Relaxed crystal structures

Rb4O (P2/c), relaxed in optB86b-vdW:
{"group": "P2/c", "cell": {"a": 8.046, "b": 9.164, "c": 7.417, "beta": 108.7}, "sites": [["Rb", "4g", 0.1904, 0.095, 0.4969], ["Rb", "4g", 0.2294, 0.3272, 0.9426], ["O", "2e", 0, 0.8803, 0.25]]}

Rb3O (P63/mcm), relaxed in optB86b-vdW:
{"group": "P6_3/mcm", "cell": {"a": 7.955, "c": 7.198}, "sites": [["Rb", "6g", 0.2566, 0, 0.25], ["O", "2b", 0, 0, 0]]}

Rb3O (P-3m1), relaxed in optB86b-vdW:
{"group": "P-3m1", "cell": {"a": 4.355, "c": 10.558}, "sites": [["Rb", "2d", "1/3", "2/3", 0.1182], ["Rb", "1b", 0, 0, 0.5], ["O", "1a", 0, 0, 0]]}

Rb2O (P-3m1), relaxed in optB86b-vdW:
{"group": "P-3m1", "cell": {"a": 4.178, "c": 5.753}, "sites": [["Rb", "2d", "1/3", "2/3", 0.2269], ["O", "1a", 0, 0, 0]]}

Rb4O (Cmmm), relaxed in optB86b-vdW:
{"group": "Cmmm", "cell": {"a": 11.126, "b": 10.756, "c": 4.259}, "sites": [["Rb", "4h", 0.1656, 0, 0.5], ["Rb", "4i", 0, 0.2519, 0], ["O", "2a", 0, 0, 0]]}

Rb4O (Pbam), relaxed in optB86b-vdW:
{"group": "Pbam", "cell": {"a": 15.243, "b": 7.732, "c": 4.276}, "sites": [["Rb", "4g", 0.1288, 0.241, 0], ["Rb", "4h", 0.9174, 0.1738, 0.5], ["O", "2a", 0, 0, 0]]}

Rb3O (C2/m), relaxed in optB86b-vdW:
{"group": "C2/m", "cell": {"a": 22.475, "b": 4.165, "c": 7.859, "beta": 94.12}, "sites": [["Rb", "4i", 0.4226, 0, 0.2619], ["Rb", "4i", 0.2269, 0, 0.8188], ["Rb", "4i", 0.1245, 0, 0.1564], ["O", "4i", 0.3345, 0, 0.0295]]}

Rb5O (P4/mbm), relaxed in optB86b-vdW:
{"group": "P4/mbm", "cell": {"a": 12.411, "c": 4.367}, "sites": [["Rb", "4g", 0.1535, 0.6535, 0], ["Rb", "4h", 0.3964, 0.8964, 0.5], ["Rb", "2b", 0, 0, 0.5], ["O", "2d", 0, 0.5, 0]]}

Rb6O (Cmmm), relaxed in optB86b-vdW:
{"group": "Cmmm", "cell": {"a": 23.166, "b": 8.337, "c": 4.384}, "sites": [["Rb", "4g", 0.1162, 0, 0], ["Rb", "4j", 0, 0.2195, 0.5], ["Rb", "4h", 0.3071, 0, 0.5], ["O", "2a", 0, 0, 0]]}

Rb6O (C2/m), relaxed in optB86b-vdW:
{"group": "C2/m", "cell": {"a": 23.838, "b": 4.382, "c": 8.453, "beta": 107.82}, "sites": [["Rb", "4i", 0.0636, 0, 0.3257], ["Rb", "4i", 0.5676, 0, 0.9402], ["Rb", "4i", 0.267, 0, 0.2672], ["O", "2a", 0, 0, 0]]}

Rb5O (P-6), relaxed in optB86b-vdW:
{"group": "P-6", "cell": {"a": 8.117, "c": 36.905}, "sites": [["Rb", "3j", 0.7491, 0.0055, 0], ["Rb", "6l", 0.2772, -0.008, 0.0907], ["Rb", "6l", 0.3891, 0.3404, 0.205], ["Rb", "6l", 0.9188, 0.3302, 0.2958], ["Rb", "6l", 0.3843, 0.3346, 0.3862], ["Rb", "1b", 0, 0, 0.5], ["Rb", "1d", "1/3", "2/3", 0.5], ["Rb", "1f", "2/3", "1/3", 0.5], ["O", "2g", 0, 0, 0.0517], ["O", "2i", "2/3", "1/3", 0.244], ["O", "2i", "2/3", "1/3", 0.3476]]}
